Relaxed structures from a DFT study of these cases:
- MoO2Cl2 adsorbed on a full inhibitor layer of 3-hexyne (bound by hexyne + H* → C6H11*; 2.7 per nm²) on amorphous TiO2 with 4.1 OH per nm²
- the reaction O-H* + MoO2Cl2 → O-MoO2Cl* + HCl at a full inhibitor layer of 3-hexyne (bound by hexyne + H* → C6H11*; 2.7 per nm²) on amorphous TiO2 with 4.1 OH per nm²
- the reaction O-[C6H11]* + MoO2Cl2 → O-MoOCl2(O[C6H11])* at a full inhibitor layer of 3-hexyne (bound by hexyne + H* → C6H11*; 2.7 per nm²) on amorphous TiO2 with 4.1 OH per nm²
- MoO2Cl2 adsorbed on a full inhibitor layer of 3-hexyne (bound by hexyne + H* → C6H11*; 2.7 per nm²), less one molecule per cell, on amorphous TiO2 with 4.1 OH per nm²
- the reaction O-H* + MoO2Cl2 → O-MoO2Cl* + HCl at a full inhibitor layer of 3-hexyne (bound by hexyne + H* → C6H11*; 2.7 per nm²), less one molecule per cell, on amorphous TiO2 with 4.1 OH per nm²
- the reaction O-[C6H11]* + MoO2Cl2 → O-MoOCl2(O[C6H11])* at a full inhibitor layer of 3-hexyne (bound by hexyne + H* → C6H11*; 2.7 per nm²), less one molecule per cell, on amorphous TiO2 with 4.1 OH per nm²

They can include metastable forms and reference structures, such as a clean host or a free molecule. Learned potentials proposed many of the starting structures, and made any amorphous part.

A slab (C24Cl2H46MoO77Ti36), relaxed in r2SCAN+rVV10 with the first 47 atoms held:
186
Lattice="13 0 0 -6.5 11.2583 0 0 0 30" pbc="T T F"
O 7.145 3.862 6
O -3.152 5.491 6.403
O 4.19 3.112 6.476
O 3.922 0.177 6.751
Ti 8.773 4.061 6.781
O -2.293 8.465 6.923
O 9.6 2.466 7.042
Ti 5.65 3.967 7.07
Ti -2.344 6.75 7.475
Ti 3.905 1.723 7.724
O 5.365 5.664 7.66
Ti -2.189 10.043 7.885
O -0.652 6.258 7.987
Ti 9.406 1.253 8.396
O 8.118 4.448 8.43
O 4.618 8.38 8.356
O 4.009 11.092 8.418
O 5.609 2.754 8.466
O 7.615 0.843 8.588
O 2.293 1.978 8.579
O -0.467 9.516 8.633
O -3.709 9.711 8.83
Ti 5.281 6.845 9.042
O 4.681 0.531 9.054
O -3.212 6.684 9.059
O 7.301 7.459 9.077
O 1.489 4.777 9.332
O 6.505 10.214 9.357
Ti 4.756 9.804 9.48
Ti 6.247 1.338 9.596
Ti 8.244 5.801 9.605
Ti 0.101 5.889 9.558
Ti -5.105 9.102 9.731
O 9.809 2.031 9.945
O 3.756 6.204 9.909
Ti 1.299 1.832 10.098
Ti 0.307 9.35 10.187
O 2.165 9.78 10.227
O -0.526 1.768 10.281
O 6.402 5.481 10.282
O 0.693 7.411 10.531
Ti 2.87 4.807 10.566
O -1.097 5.112 10.661
O 4.293 3.589 10.766
O 5.373 8.192 10.752
O -0.17 11.157 10.923
O 1.778 0.325 10.963
O 6.789 2.574 11.07
Ti 10.989 1.419 11.202
O 8.914 5.041 11.155
O 1.795 3.081 11.332
O -1.387 8.984 11.275
O 4.392 10.728 11.271
Ti 5.801 4.263 11.444
O -4.38 8.763 11.43
Ti -2.441 4.949 11.839
Ti 2.674 10.104 11.96
O 1.982 5.467 12.118
O 8.795 0.729 12.171
O 10.702 3.06 12.158
Ti 1.498 7.264 12.319
Ti -2.837 8.588 12.33
O 4.691 5.614 12.364
Ti 5.064 7.538 12.377
O 3.126 8.164 12.384
O 0.936 9.409 12.421
O -2.458 6.766 12.542
Ti -0.738 10.447 12.598
Ti 2.148 0.085 12.732
Ti 7.49 1.854 12.67
O -2.688 10.602 12.765
O 6.801 7.014 12.972
O 11.917 1.191 13.109
Ti 1.849 3.435 13.198
O 6.303 3.892 13.318
O 6.279 0.751 13.457
O 2.167 1.662 13.546
O 5.453 8.977 13.544
O -5.568 10.337 13.637
O -2.183 4.769 13.804
O 0.502 7.017 13.77
Ti -1.46 2.987 13.888
O 0.268 3.632 14.039
Ti 7.308 8.346 14.046
O -1.121 9.132 13.952
Ti 5.445 10.826 14.003
O 8.364 2.631 14.137
O -3.765 8.172 14.078
O 3.485 10.522 14.09
O 3.223 4.007 14.237
Ti 4.725 4.978 14.182
Ti -2.95 6.418 14.408
O 4.26 6.688 14.659
H 7.164 0.418 14.877
O 8.506 5.625 14.897
Ti 7.427 4.183 15.011
Ti -0.204 8.132 15.077
H 4.23 1.714 15.289
H -2.143 10.626 15.342
O 10.733 2.454 15.381
H 0.63 4.975 15.48
O 7.868 0.4 15.558
O 5.852 4.766 15.648
O 1.318 8.986 15.577
O -1.692 6.891 15.676
O 6.734 7.94 15.701
Ti 2.732 10.111 15.703
O 5.907 11.185 15.671
Ti 9.016 1.932 15.848
H 1.37 1.648 15.863
Ti 4.99 7.519 16.128
C 4.615 1.312 16.228
H 5.696 1.462 16.252
C -2.237 11.082 16.327
O 3.988 8.996 16.398
H -0.123 2.259 16.533
O 8.054 3.241 16.527
Cl 1.06 5.644 16.513
H -3.298 10.958 16.592
C 0.717 1.588 16.743
C 0.168 0.194 16.777
O -1.216 8.946 16.772
O 9.758 0.383 16.932
H 4.189 1.91 17.031
C -1.42 10.239 17.269
H 6.337 9.536 17.403
H 10.741 2.579 17.741
O 4.85 6.653 17.688
Mo -1.962 7.333 17.742
C 6.816 10.467 17.676
H 1.864 3.08 17.77
Cl -2.755 5.164 17.757
C 1.459 2.087 17.973
C 10.248 0.607 18.203
H 2.288 1.434 18.245
H 5.929 4.254 18.19
H 2.49 7.285 18.361
O -3.294 8.14 18.379
H 1.764 9.887 18.367
C 10.691 1.828 18.524
C -0.978 10.523 18.494
H 4.244 9.871 18.683
H 0.796 2.172 18.835
H -4.386 10.399 18.841
H 4.457 1.077 18.879
C 4.271 6.353 18.878
O -0.779 7.232 18.948
H -0.454 9.73 19.02
C -5.472 10.434 18.996
H 6.184 1.214 19.073
H 4.553 3.591 19.076
C 3.012 6.734 19.14
C 3.652 10.686 19.109
C 5.333 0.542 19.247
C 5.473 4.171 19.177
H 7.325 8.294 19.227
C 2.216 10.215 19.307
H 0.841 5.036 19.456
H 0.83 0.08 19.575
H 1.594 11.018 19.704
H -1.221 3.128 19.793
H 6.156 3.62 19.826
C 5.174 5.554 19.762
C 7.12 9.201 19.799
C 11.088 2.287 19.894
H 6.113 6.105 19.883
H 6.054 9.218 20.037
H 2.178 9.368 19.992
H 4.098 10.947 20.069
H 9.334 3.523 20.215
H 2.24 4.246 20.19
C 1.522 5.061 20.309
H 11.632 1.5 20.426
C 2.243 6.412 20.385
H 1.493 7.19 20.547
C 5.181 0.29 20.745
C 9.884 2.733 20.73
H 7.678 9.138 20.734
H 4.722 5.457 20.75
H 9.198 1.898 20.892
H -2.183 10.91 20.945
H 0.938 4.878 21.214
H -0.438 11.046 21.15
H 5.047 1.227 21.288
H 2.899 6.422 21.26
H 10.199 3.113 21.704

A slab (C24ClH45MoO77Ti36), relaxed in r2SCAN+rVV10 with the first 47 atoms held:
184
Lattice="13 0 0 -6.5 11.2583 0 0 0 30" pbc="T T F"
O 7.145 3.862 6
O -3.152 5.491 6.403
O 4.19 3.112 6.476
O 3.922 0.177 6.751
Ti 8.773 4.061 6.781
O -2.293 8.465 6.923
O 9.6 2.466 7.042
Ti 5.65 3.967 7.07
Ti -2.344 6.75 7.475
Ti 3.905 1.723 7.724
O 5.365 5.664 7.66
Ti -2.189 10.043 7.885
O -0.652 6.258 7.987
Ti 9.406 1.253 8.396
O 8.118 4.448 8.43
O 4.618 8.38 8.356
O 4.009 11.092 8.418
O 5.609 2.754 8.466
O 7.615 0.843 8.588
O 2.293 1.978 8.579
O -0.467 9.516 8.633
O -3.709 9.711 8.83
Ti 5.281 6.845 9.042
O 4.681 0.531 9.054
O -3.212 6.684 9.059
O 7.301 7.459 9.077
O 1.489 4.777 9.332
O 6.505 10.214 9.357
Ti 4.756 9.804 9.48
Ti 6.247 1.338 9.596
Ti 8.244 5.801 9.605
Ti 0.101 5.889 9.558
Ti -5.105 9.102 9.731
O 9.809 2.031 9.945
O 3.756 6.204 9.909
Ti 1.299 1.832 10.098
Ti 0.307 9.35 10.187
O 2.165 9.78 10.227
O -0.526 1.768 10.281
O 6.402 5.481 10.282
O 0.693 7.411 10.531
Ti 2.87 4.807 10.566
O -1.097 5.112 10.661
O 4.293 3.589 10.766
O 5.373 8.192 10.752
O -0.17 11.157 10.923
O 1.778 0.325 10.963
O 6.792 2.577 11.064
Ti 10.989 1.417 11.203
O 8.924 5.057 11.16
O 1.801 3.08 11.331
O -1.39 8.984 11.262
O 4.385 10.724 11.267
Ti 5.799 4.262 11.443
O -4.375 8.757 11.432
Ti -2.435 4.951 11.85
Ti 2.672 10.104 11.96
O 1.975 5.472 12.113
O 8.789 0.723 12.175
O 10.702 3.062 12.154
Ti 1.502 7.261 12.327
Ti -2.826 8.588 12.332
O 4.685 5.613 12.36
Ti 5.063 7.534 12.373
O 3.121 8.158 12.377
O 0.93 9.411 12.426
O -2.424 6.766 12.565
Ti -0.743 10.459 12.586
Ti 2.145 0.082 12.733
Ti 7.487 1.858 12.665
O -2.689 10.601 12.755
O 6.806 7.01 12.952
O 11.876 1.166 13.111
Ti 1.839 3.429 13.2
O 6.295 3.888 13.313
O 6.264 0.761 13.448
O 2.184 1.657 13.546
O 5.452 8.967 13.542
O -5.575 10.332 13.635
O -2.189 4.761 13.821
O 0.565 7.014 13.829
Ti -1.483 2.971 13.894
O -1.137 9.125 13.922
O 0.24 3.56 13.979
Ti 7.321 8.341 14.024
Ti 5.427 10.813 14.017
O 8.369 2.646 14.114
O -3.751 8.168 14.084
O 3.478 10.502 14.119
O 3.214 4.013 14.245
Ti 4.715 4.976 14.178
Ti -2.917 6.424 14.428
O 4.249 6.69 14.651
H 7.168 0.411 14.835
O 8.517 5.636 14.866
Ti 7.433 4.202 14.989
Ti -0.213 8.147 15.056
H -2.031 10.814 15.292
O 10.72 2.418 15.403
O 7.875 0.401 15.511
H 3.97 1.879 15.481
O 5.862 4.787 15.633
O 1.306 8.971 15.649
O -1.631 6.901 15.697
O 6.75 7.924 15.679
Ti 2.721 10.1 15.744
O 5.921 11.198 15.674
H 1.244 1.806 15.832
Ti 9 1.927 15.832
H 5.635 1.72 16.051
Ti 5.004 7.514 16.11
C 4.598 1.46 16.27
C -2.1 11.208 16.309
O 4.009 8.998 16.399
O 8.063 3.262 16.504
H -0.241 2.259 16.634
H -3.132 10.974 16.614
C 0.236 0.216 16.739
C 0.661 1.651 16.749
O -1.261 9.034 16.738
O 9.655 0.385 17.019
H 4.323 1.953 17.201
H 6.644 9.499 17.246
C -1.185 10.37 17.153
O 4.877 6.622 17.649
C -5.959 10.456 17.558
H 1.781 3.169 17.767
Mo -1.775 7.429 17.805
C 1.454 2.144 17.948
H 10.222 2.704 17.899
Cl 9.684 5.715 17.875
H 2.342 1.541 18.133
C 10.293 0.634 18.224
H 6.225 4.403 18.215
C -0.38 10.653 18.178
H 6.013 1.541 18.273
H 2.455 6.858 18.312
O -0.315 6.829 18.41
H 4.684 9.991 18.431
C 10.517 1.906 18.579
H 0.12 9.795 18.624
H 2.249 9.574 18.723
H -4.102 10.465 18.652
C 6.4 0.701 18.841
C -5.181 10.406 18.841
H 7.488 0.841 18.887
H 0.849 2.146 18.856
C 4.374 6.295 18.867
H 7.792 8.243 18.957
O -2.42 8.411 19.015
C 4.096 10.679 19.039
C 3.07 6.472 19.123
C 5.872 4.331 19.244
H 5.044 3.617 19.27
H 1.081 0 19.481
C 2.855 9.951 19.55
H 0.912 4.813 19.553
C 7.535 9.102 19.582
H -1.199 3.197 19.662
C 5.415 5.697 19.761
H 6.273 6.376 19.798
H 6.477 9.021 19.843
C 11.073 2.406 19.874
H 6.685 3.934 19.855
H 4.723 10.977 19.879
H 3.148 9.083 20.142
H 2.32 4.005 20.247
H 2.231 10.603 20.164
H 4.748 0.658 20.25
C 5.838 0.723 20.266
H 9.433 3.773 20.26
H 11.615 1.619 20.403
C 1.622 4.834 20.38
C 2.369 6.171 20.408
H -4.876 9.031 20.497
H 1.644 6.969 20.6
H 6.122 1.641 20.784
C 9.976 2.979 20.776
H 5.023 5.607 20.776
H -0.293 11.132 20.846
H 9.257 2.203 21.049
H 3.072 6.179 21.245
H 1.069 4.674 21.309
H 10.398 3.398 21.692

A slab (C24Cl2H46MoO77Ti36), relaxed in r2SCAN+rVV10 with the first 47 atoms held:
186
Lattice="13 0 0 -6.5 11.2583 0 0 0 30" pbc="T T F"
O 7.145 3.862 6
O -3.152 5.491 6.403
O 4.19 3.112 6.476
O 3.922 0.177 6.751
Ti 8.773 4.061 6.781
O -2.293 8.465 6.923
O 9.6 2.466 7.042
Ti 5.65 3.967 7.07
Ti -2.344 6.75 7.475
Ti 3.905 1.723 7.724
O 5.365 5.664 7.66
Ti -2.189 10.043 7.885
O -0.652 6.258 7.987
Ti 9.406 1.253 8.396
O 8.118 4.448 8.43
O 4.618 8.38 8.356
O 4.009 11.092 8.418
O 5.609 2.754 8.466
O 7.615 0.843 8.588
O 2.293 1.978 8.579
O -0.467 9.516 8.633
O -3.709 9.711 8.83
Ti 5.281 6.845 9.042
O 4.681 0.531 9.054
O -3.212 6.684 9.059
O 7.301 7.459 9.077
O 1.489 4.777 9.332
O 6.505 10.214 9.357
Ti 4.756 9.804 9.48
Ti 6.247 1.338 9.596
Ti 8.244 5.801 9.605
Ti 0.101 5.889 9.558
Ti -5.105 9.102 9.731
O 9.809 2.031 9.945
O 3.756 6.204 9.909
Ti 1.299 1.832 10.098
Ti 0.307 9.35 10.187
O 2.165 9.78 10.227
O -0.526 1.768 10.281
O 6.402 5.481 10.282
O 0.693 7.411 10.531
Ti 2.87 4.807 10.566
O -1.097 5.112 10.661
O 4.293 3.589 10.766
O 5.373 8.192 10.752
O -0.17 11.157 10.923
O 1.778 0.325 10.963
O 6.783 2.571 11.075
Ti 10.989 1.423 11.194
O 8.891 5.032 11.154
O 1.803 3.089 11.332
O -1.377 8.985 11.307
O 4.381 10.73 11.263
Ti 5.806 4.257 11.444
O -4.408 8.774 11.435
Ti -2.461 4.95 11.825
Ti 2.666 10.162 11.956
O 10.679 3.05 12.141
O 1.965 5.519 12.101
O 8.763 0.735 12.172
Ti 1.543 7.309 12.273
Ti -2.865 8.579 12.325
O 4.695 5.62 12.357
Ti 5.097 7.536 12.384
O 3.139 8.148 12.35
O 0.937 9.343 12.421
O -2.466 6.769 12.502
Ti -0.735 10.405 12.637
Ti 2.162 0.079 12.734
Ti 7.449 1.876 12.711
O -2.686 10.577 12.782
O 6.812 7.005 13.015
O 11.934 1.202 13.088
Ti 1.857 3.41 13.199
O 6.303 3.877 13.306
O 6.256 0.746 13.463
O 5.483 9.004 13.501
O 2.188 1.654 13.558
O -5.557 10.372 13.679
O -2.226 4.752 13.766
O 0.52 6.851 13.844
Ti -1.49 3 13.867
O 0.239 3.67 13.932
H 0.306 5.911 13.97
O 3.516 10.529 14.017
Ti 5.456 10.857 13.991
O -3.774 8.202 14.055
Ti 7.303 8.372 14.068
O -1.069 9.165 14.059
O 8.342 2.616 14.177
O 3.206 4.048 14.232
Ti 4.733 4.989 14.178
Ti -2.955 6.438 14.398
O 4.31 6.721 14.655
H 7.137 0.403 14.934
Ti 7.447 4.19 15.043
O 8.527 5.622 15.015
O 1.451 8.928 15.247
Ti -0.243 8.136 15.253
O 10.695 2.437 15.358
O -1.647 6.856 15.481
O 7.865 0.362 15.586
H 1.079 1.711 15.599
O 5.839 4.764 15.635
Ti 2.74 10.065 15.608
O 12.293 0.025 15.676
O 6.723 8.041 15.736
Ti 9.013 1.911 15.921
Ti 5 7.516 16.167
H 3.613 0.497 16.346
O 3.978 8.974 16.414
H -3.253 9.282 16.418
C 0.793 1.665 16.65
O 8.004 3.255 16.55
H -0.564 3.392 16.625
C -0.156 0.508 16.82
O 9.802 0.303 16.909
H 1.125 3.773 16.928
O -0.686 8.868 16.969
H -4.654 10.141 17.037
C 0.337 3.046 17.128
H 1.705 1.415 17.195
C -3.605 9.918 17.239
Cl 0.975 6.62 17.29
C -2.756 11.188 17.27
H -1.702 10.941 17.364
O 4.936 6.597 17.702
H 6.774 0.165 17.829
H 10.656 2.467 17.777
H 5.638 4.192 17.948
H 5.404 10.318 17.986
C 6.081 11.167 17.99
H 3.471 0.573 18.11
C 9.48 0.776 18.137
H 0.142 3.067 18.201
O -1.802 6.426 18.312
C 9.916 2.02 18.44
Mo -0.878 7.817 18.44
C -3.552 9.121 18.507
C 4.966 4.507 18.74
C 4.54 5.778 18.707
H 7.431 8.739 18.693
H 2.249 10.133 18.696
C 7.111 0.295 18.856
O -2.286 8.913 18.977
C 2.089 11.178 18.986
H 6.951 1.339 19.132
C -4.596 8.58 19.149
H 2.699 6.678 19.23
C 0.179 0.34 19.295
H 0.259 1.428 19.337
H 4.577 2.513 19.332
H 8.778 3.573 19.287
H 8.903 5.864 19.385
H 4.415 8.463 19.407
H -5.291 11.223 19.366
H -0.006 10.931 19.507
C 9.505 2.823 19.624
H -1.814 4.19 19.575
H 7.176 6.169 19.572
C 3.658 6.457 19.708
C 4.619 3.504 19.796
H 8.904 0.003 20.03
C 8.148 6.271 20.059
H 3.623 3.691 20.204
C 4.264 7.759 20.227
H 8.98 2.194 20.348
C 10.687 3.528 20.285
Cl 0.377 7.948 20.341
C 8.469 7.735 20.373
H 11.36 0.196 20.468
H 3.457 5.776 20.537
H 5.863 10.006 20.521
C 5.892 11.097 20.5
H 6.649 3.315 20.552
H -1.58 2.805 20.652
H 5.231 7.582 20.704
H -3.543 7.813 20.833
C 5.64 3.474 20.938
H 8.132 5.671 20.972
H 3.604 8.231 20.958
H 10.356 4.135 21.129
H 7.747 8.114 21.107
H 12.842 0.18 21.433
H 5.645 4.427 21.472
H 5.417 2.678 21.653

A slab (C24Cl2H46MoO77Ti36), relaxed in r2SCAN+rVV10 with the first 47 atoms held:
186
Lattice="13 0 0 -6.5 11.2583 0 0 0 30" pbc="T T F"
O 7.145 3.862 6
O -3.152 5.491 6.403
O 4.19 3.112 6.476
O 3.922 0.177 6.751
Ti 8.773 4.061 6.781
O -2.293 8.465 6.923
O 9.6 2.466 7.042
Ti 5.65 3.967 7.07
Ti -2.344 6.75 7.475
Ti 3.905 1.723 7.724
O 5.365 5.664 7.66
Ti -2.189 10.043 7.885
O -0.652 6.258 7.987
Ti 9.406 1.253 8.396
O 8.118 4.448 8.43
O 4.618 8.38 8.356
O 4.009 11.092 8.418
O 5.609 2.754 8.466
O 7.615 0.843 8.588
O 2.293 1.978 8.579
O -0.467 9.516 8.633
O -3.709 9.711 8.83
Ti 5.281 6.845 9.042
O 4.681 0.531 9.054
O -3.212 6.684 9.059
O 7.301 7.459 9.077
O 1.489 4.777 9.332
O 6.505 10.214 9.357
Ti 4.756 9.804 9.48
Ti 6.247 1.338 9.596
Ti 8.244 5.801 9.605
Ti 0.101 5.889 9.558
Ti -5.105 9.102 9.731
O 9.809 2.031 9.945
O 3.756 6.204 9.909
Ti 1.299 1.832 10.098
Ti 0.307 9.35 10.187
O 2.165 9.78 10.227
O -0.526 1.768 10.281
O 6.402 5.481 10.282
O 0.693 7.411 10.531
Ti 2.87 4.807 10.566
O -1.097 5.112 10.661
O 4.293 3.589 10.766
O 5.373 8.192 10.752
O -0.17 11.157 10.923
O 1.778 0.325 10.963
O 6.783 2.572 11.075
Ti 10.989 1.423 11.194
O 8.891 5.032 11.154
O 1.803 3.089 11.331
O -1.378 8.985 11.305
O 4.381 10.73 11.263
Ti 5.806 4.257 11.445
O -4.408 8.774 11.435
Ti -2.461 4.95 11.826
Ti 2.666 10.163 11.956
O 10.679 3.05 12.141
O 1.965 5.518 12.101
O 8.762 0.735 12.172
Ti 1.543 7.309 12.273
Ti -2.865 8.579 12.325
O 4.694 5.621 12.358
Ti 5.096 7.536 12.384
O 3.138 8.148 12.35
O 0.936 9.343 12.42
O -2.467 6.769 12.502
Ti -0.735 10.407 12.636
Ti 2.161 0.079 12.734
Ti 7.449 1.878 12.712
O -2.687 10.577 12.782
O 6.811 7.005 13.017
O 11.934 1.201 13.088
Ti 1.856 3.41 13.199
O 6.303 3.878 13.306
O 6.255 0.747 13.462
O 5.483 9.004 13.501
O 2.187 1.654 13.557
O -5.557 10.371 13.68
O -2.227 4.752 13.767
O 0.518 6.849 13.841
Ti -1.492 3 13.867
O 0.238 3.669 13.93
H 0.303 5.908 13.966
O 3.516 10.529 14.018
Ti 5.455 10.857 13.992
O -3.775 8.201 14.055
Ti 7.302 8.371 14.069
O -1.07 9.165 14.056
O 8.341 2.616 14.177
O 3.206 4.048 14.231
Ti 4.732 4.99 14.179
Ti -2.956 6.438 14.4
O 4.307 6.721 14.658
H 7.137 0.402 14.93
Ti 7.447 4.19 15.045
O 8.529 5.621 15.022
Ti -0.243 8.137 15.248
O 1.456 8.921 15.238
O 10.693 2.434 15.357
O -1.646 6.857 15.48
O 7.864 0.359 15.582
H 1.088 1.704 15.599
O 5.839 4.765 15.637
Ti 2.738 10.063 15.607
O 12.293 0.026 15.678
O 6.721 8.04 15.737
Ti 9.012 1.908 15.923
Ti 4.997 7.518 16.169
H 3.604 0.504 16.285
O 3.978 8.978 16.415
H -3.279 9.287 16.389
C 0.795 1.666 16.649
O 8 3.251 16.551
H -0.559 3.396 16.615
C -0.161 0.515 16.82
O 9.794 0.303 16.915
H 1.133 3.776 16.903
O -0.678 8.877 16.959
H -4.661 10.173 17.01
C 0.345 3.053 17.115
H 1.701 1.415 17.203
C -3.613 9.94 17.205
C -2.748 11.198 17.208
Cl 0.969 6.623 17.308
H -1.695 10.938 17.275
O 4.925 6.598 17.703
H 6.763 0.163 17.822
H 10.665 2.465 17.774
H 5.628 4.196 17.951
H 5.385 10.341 17.995
C 6.066 11.187 17.995
H 3.511 0.592 18.05
C 9.473 0.785 18.139
H 0.159 3.086 18.189
O -1.816 6.441 18.308
C 9.917 2.028 18.435
Mo -0.888 7.83 18.433
C -3.56 9.155 18.481
C 4.959 4.512 18.746
C 4.533 5.783 18.712
H 7.419 8.797 18.684
H 2.234 10.151 18.717
C 7.097 0.316 18.847
O -2.296 8.936 18.944
C 2.074 11.2 18.993
H 6.937 1.366 19.098
C -4.606 8.627 19.132
H 2.695 6.686 19.241
H 1.213 0.091 19.343
C 0.153 0.379 19.298
H 4.574 2.519 19.345
H 8.798 3.609 19.255
H 0.143 1.469 19.362
H 8.896 5.911 19.366
H 4.418 8.469 19.412
H -0.024 10.967 19.509
C 9.504 2.845 19.609
H -1.778 4.166 19.581
H 7.169 6.214 19.553
C 3.656 6.465 19.716
C 4.621 3.511 19.806
H 8.88 0.039 20.037
C 8.141 6.317 20.04
H 3.628 3.699 20.223
C 4.266 7.766 20.232
H 8.952 2.231 20.327
C 10.689 3.528 20.288
Cl 0.35 7.972 20.345
C 8.461 7.782 20.356
H 11.371 0.071 20.495
H 6.657 3.324 20.545
H 3.457 5.785 20.546
H 5.986 9.964 20.507
C 5.929 11.054 20.505
H -1.608 2.791 20.682
H 5.234 7.587 20.708
H -3.549 7.859 20.812
C 5.652 3.482 20.94
H 8.125 5.717 20.953
H 3.609 8.24 20.963
H 10.355 4.156 21.116
H 7.742 8.158 21.092
H 12.864 0.156 21.438
H 5.661 4.436 21.473
H 5.435 2.687 21.657

A slab (C18Cl2H36MoO77Ti36), relaxed in r2SCAN+rVV10 with the first 47 atoms held:
170
Lattice="13 0 0 -6.5 11.2583 0 0 0 27.5" pbc="T T F"
O 7.145 3.862 6
O -3.152 5.491 6.403
O 4.19 3.112 6.476
O 3.922 0.177 6.751
Ti 8.773 4.061 6.781
O -2.293 8.465 6.923
O 9.6 2.466 7.042
Ti 5.65 3.967 7.069
Ti -2.344 6.75 7.476
Ti 3.905 1.723 7.724
O 5.365 5.664 7.66
Ti -2.189 10.043 7.885
O -0.652 6.258 7.987
Ti 9.406 1.253 8.396
O 8.118 4.448 8.43
O 4.618 8.38 8.356
O 4.009 11.092 8.418
O 5.609 2.754 8.466
O 7.615 0.843 8.588
O 2.293 1.978 8.579
O -0.467 9.516 8.633
O -3.709 9.711 8.83
Ti 5.281 6.845 9.042
O 4.681 0.531 9.054
O -3.212 6.684 9.059
O 7.301 7.459 9.077
O 1.489 4.777 9.332
O 6.505 10.214 9.357
Ti 4.756 9.804 9.48
Ti 6.247 1.338 9.596
Ti 8.244 5.801 9.605
Ti 0.101 5.889 9.558
Ti -5.105 9.102 9.731
O 9.809 2.031 9.945
O 3.756 6.204 9.909
Ti 1.299 1.832 10.098
Ti 0.307 9.35 10.187
O 2.165 9.78 10.227
O -0.526 1.768 10.281
O 6.402 5.481 10.282
O 0.693 7.411 10.531
Ti 2.87 4.807 10.566
O -1.097 5.112 10.661
O 4.293 3.589 10.766
O 5.373 8.192 10.752
O -0.17 11.157 10.923
O 1.778 0.325 10.963
O 6.78 2.572 11.074
O 8.904 5.027 11.148
Ti 10.99 1.43 11.205
O 1.804 3.088 11.332
O -1.376 8.97 11.295
O 4.391 10.729 11.273
Ti 5.803 4.261 11.447
O -4.407 8.784 11.432
Ti -2.452 4.949 11.835
Ti 2.679 10.131 11.949
O 1.982 5.522 12.104
O 8.781 0.716 12.16
O 10.691 3.064 12.161
Ti 1.532 7.303 12.253
Ti -2.858 8.584 12.314
O 4.693 5.612 12.367
Ti 5.087 7.531 12.379
O 3.142 8.154 12.355
O 0.946 9.33 12.413
O -2.503 6.765 12.511
Ti 2.165 0.056 12.724
Ti 7.444 1.818 12.669
Ti -0.726 10.351 12.686
O -2.687 10.559 12.781
O 6.807 7.02 12.988
O 11.929 1.206 13.097
Ti 1.88 3.379 13.205
O 6.299 3.883 13.315
O 6.268 0.71 13.478
O 5.455 8.997 13.512
O 2.209 1.631 13.55
O -5.572 10.358 13.65
O 0.381 6.859 13.714
O -2.183 4.791 13.8
Ti -1.452 3.016 13.884
O 0.277 3.649 13.95
H 0.388 5.927 13.993
O -3.79 8.198 14.046
O -1.074 9.107 14.039
Ti 5.434 10.844 13.986
O 8.357 2.607 14.11
Ti 7.292 8.377 14.055
O 3.511 10.564 14.086
O 3.23 4.028 14.232
Ti 4.738 4.98 14.191
Ti -3.01 6.448 14.386
O 4.319 6.706 14.668
O 8.476 5.632 14.904
H 7.121 0.391 14.968
Ti 7.434 4.16 15.013
O 1.452 8.947 15.218
Ti -0.128 8.123 15.283
O 10.769 2.453 15.382
O 7.865 0.388 15.601
H 1.393 1.274 15.618
O 5.855 4.707 15.656
O -1.834 6.95 15.674
O 6.731 8.011 15.719
Ti 2.746 10.121 15.705
O 5.844 11.191 15.677
Ti 9.045 1.923 15.801
Ti 5.004 7.537 16.16
O 3.993 9.023 16.42
O 8.119 3.249 16.51
Cl 0.719 6.107 16.542
C 1.138 1.197 16.675
C 0.049 0.174 16.817
H -0.164 2.946 16.784
H -1.921 11.017 16.792
O 9.787 0.438 16.896
H 1.55 3.298 17.011
O -0.563 8.776 17
H 10.712 0.468 17.19
H 2.035 0.829 17.18
H 5.877 0.896 17.193
C 0.762 2.574 17.226
C 5.094 0.262 17.613
H 7.456 6.16 17.648
O 4.857 6.573 17.645
O -2.223 4.996 17.663
Mo -1.702 6.597 17.655
H 1.827 8.399 17.75
H 5.404 10.069 17.916
C 0.091 9.513 17.95
C 6.213 10.794 17.951
H 4.376 0.908 18.121
O -3.046 7.51 18.097
H 6.307 3.998 18.182
H 0.618 2.538 18.308
C 1.377 9.252 18.252
H 2.722 5.533 18.434
C 4.801 5.472 18.441
C -0.819 10.505 18.598
C 7.316 5.828 18.677
C 6.134 4.878 18.811
C 3.598 5.005 18.803
H 3.114 2.942 18.974
H 8.235 5.329 18.983
H 2.871 10.589 19.017
H -1.637 9.938 19.059
H 1.266 0.368 19.166
H 7.19 6.72 19.294
C -6.13 11.011 19.273
H 3.659 8.244 19.412
C 2.173 9.829 19.385
H -0.289 11.022 19.398
C 3.35 3.789 19.634
Cl -0.472 6.731 19.589
H 7.201 10.04 19.66
H 6.068 4.509 19.838
H 12.104 1.386 19.952
H 1.274 4.246 20.07
C 2.961 8.73 20.099
H 1.519 10.341 20.094
H 4.254 3.499 20.177
C 12.419 0.396 20.288
H 5.023 11.045 20.42
H 2.294 7.958 20.485
C 2.187 3.981 20.607
H 3.533 9.135 20.935
H 1.995 3.071 21.178
H -0.099 0.502 21.261
H 2.397 4.788 21.312
